Relaxed structures: Fm-3m LaTe(100) on Fm-3m TaN(100)

4 cells of LaTe(100) on 9 of TaN(100), with [01-1] along [011]; the film is strained by +1.8% and +1.8% in the plane and −0.2% along its normal. The learned potential PET-MAD placed the film on the substrate, for up to three pairs of terminations. DFT then relaxed up to 6 Å on each side of the interface, with the rest of the substrate held and the rest of the film rigid, and the same atoms of each slab alone.

The interface (16 La, 54 N, 54 Ta and 16 Te atoms), relaxed in r2SCAN+rVV10:
140
Lattice="9.3095 0 0 0 9.3095 0 0 0 38.4" pbc="T T F"
N 2.826 3.003 7.163
N 5.929 3.003 7.163
N 9.032 3.003 7.163
N 2.826 6.106 7.163
N 5.929 6.106 7.163
N 9.032 6.106 7.163
N 2.826 9.209 7.163
N 5.929 9.209 7.163
N 9.032 9.209 7.163
Ta 1.272 1.448 7.525
Ta 4.376 1.448 7.525
Ta 7.479 1.448 7.525
Ta 1.272 4.551 7.525
Ta 4.376 4.551 7.525
Ta 7.479 4.551 7.525
Ta 1.272 7.654 7.525
Ta 4.376 7.654 7.525
Ta 7.479 7.654 7.525
Ta 2.865 3.025 9.45
Ta 5.969 3.025 9.45
Ta 9.072 3.025 9.45
Ta 2.865 6.128 9.45
Ta 5.969 6.128 9.45
Ta 9.072 6.128 9.45
Ta 2.865 9.231 9.45
Ta 5.969 9.231 9.45
Ta 9.072 9.231 9.45
N 1.314 1.476 9.701
N 4.418 1.476 9.701
N 7.521 1.476 9.701
N 1.314 4.58 9.701
N 4.418 4.58 9.701
N 7.521 4.58 9.701
N 1.314 7.683 9.701
N 4.418 7.683 9.701
N 7.521 7.683 9.701
N 2.802 3.011 11.705
N 5.905 3.011 11.705
N 9.009 3.011 11.705
N 2.802 6.114 11.705
N 5.905 6.114 11.705
N 9.009 6.114 11.705
N 2.802 9.217 11.705
N 5.905 9.217 11.705
N 9.009 9.217 11.705
Ta 1.259 1.462 11.916
Ta 4.362 1.462 11.916
Ta 7.465 1.462 11.916
Ta 1.259 4.565 11.916
Ta 4.362 4.565 11.916
Ta 7.465 4.565 11.916
Ta 1.259 7.668 11.916
Ta 4.362 7.668 11.916
Ta 7.465 7.668 11.916
Ta 3.075 0.18 13.888
Ta 6.191 0.177 13.877
Ta 9.307 0.182 13.886
Ta 0.004 3.25 13.881
Ta 3.069 3.248 13.888
Ta 6.193 3.253 13.88
Ta 3.072 6.387 13.874
Ta 6.2 6.385 13.873
Ta 9.301 6.395 13.876
N 4.625 4.813 14.13
N 7.751 4.815 14.133
N 4.627 1.706 14.221
N 7.743 1.707 14.22
N 1.524 4.815 14.197
N 1.526 7.935 14.227
N 4.618 7.931 14.193
N 7.746 7.936 14.202
N 1.522 1.703 14.274
N 6.11 3.219 16.131
N 3.001 6.308 16.148
N 6.111 6.322 16.101
N 3.007 0.115 16.213
N 6.125 0.149 16.168
N 9.265 0.113 16.218
N 2.994 3.168 16.169
N 9.246 3.172 16.175
N 9.246 6.294 16.159
Ta 7.705 4.738 16.313
Ta 4.502 4.76 16.308
Ta 1.472 4.715 16.44
Ta 4.586 7.912 16.404
Ta 7.671 7.902 16.407
Ta 4.571 1.669 16.472
Ta 7.673 1.652 16.458
Ta 1.478 7.816 16.463
Ta 1.473 1.628 16.551
Ta 6.186 6.205 18.249
Ta 6.18 3.288 18.293
Ta 3.168 6.437 18.339
Ta 6.167 0.007 18.444
Ta 3.146 3.314 18.398
Ta 9.211 3.32 18.396
Ta 9.164 6.438 18.352
Ta 3.054 0.195 18.474
Ta 9.267 0.188 18.478
N 4.627 4.813 18.518
N 7.728 4.808 18.546
N 4.693 1.709 18.75
N 7.653 1.704 18.744
N 1.511 4.882 18.658
N 4.673 7.854 18.697
N 7.658 7.857 18.723
N 1.511 7.883 18.751
N 1.513 1.793 18.881
La 1.517 6.558 21.139
La 6.171 1.841 21.154
La 6.173 7.08 21.25
La 1.521 2.121 21.414
Te 3.886 4.298 21.45
Te 8.463 4.296 21.471
Te 3.638 9.08 21.507
Te 8.708 9.084 21.516
Te 6.176 2.013 24.575
Te 1.522 6.665 24.573
Te 6.177 6.666 24.575
Te 1.523 2.025 24.685
La 3.852 4.339 24.667
La 8.501 4.338 24.674
La 3.842 9.004 24.699
La 8.512 9.007 24.702
Te 3.854 4.335 27.813
Te 8.508 4.335 27.813
Te 3.854 8.989 27.813
Te 8.508 8.989 27.813
La 1.525 2.006 27.948
La 6.18 2.006 27.948
La 1.525 6.661 27.948
La 6.18 6.661 27.948
La 3.86 4.323 30.876
La 8.515 4.323 30.876
La 3.86 8.978 30.876
La 8.515 8.978 30.876
Te 1.533 1.994 31.259
Te 6.188 1.994 31.259
Te 1.533 6.649 31.259
Te 6.188 6.649 31.259

The strained slab of Fm-3m LaTe(100) alone (16 La and 16 Te atoms), relaxed in r2SCAN+rVV10:
32
Lattice="9.3095 0 0 0 9.3095 0 0 0 23.04" pbc="T T F"
Te 3.643 4.268 6.519
Te 8.295 4.267 6.518
Te 3.64 8.922 6.518
Te 8.297 8.923 6.518
La 1.315 1.943 6.933
La 5.968 1.938 6.934
La 1.313 6.595 6.934
La 5.969 6.598 6.934
La 3.638 4.27 9.837
La 8.3 4.277 9.837
La 3.645 8.928 9.836
La 8.293 8.924 9.836
Te 1.312 1.942 10.007
Te 5.973 1.949 10.007
Te 1.319 6.604 10.007
Te 5.967 6.596 10.007
Te 3.653 4.278 13.062
Te 8.307 4.278 13.062
Te 3.653 8.933 13.062
Te 8.307 8.933 13.062
La 1.324 1.95 13.197
La 5.979 1.95 13.197
La 1.324 6.604 13.197
La 5.979 6.604 13.197
La 3.659 4.267 16.125
La 8.314 4.267 16.125
La 3.659 8.921 16.125
La 8.314 8.921 16.125
Te 1.332 1.938 16.509
Te 5.987 1.938 16.509
Te 1.332 6.592 16.509
Te 5.987 6.592 16.509
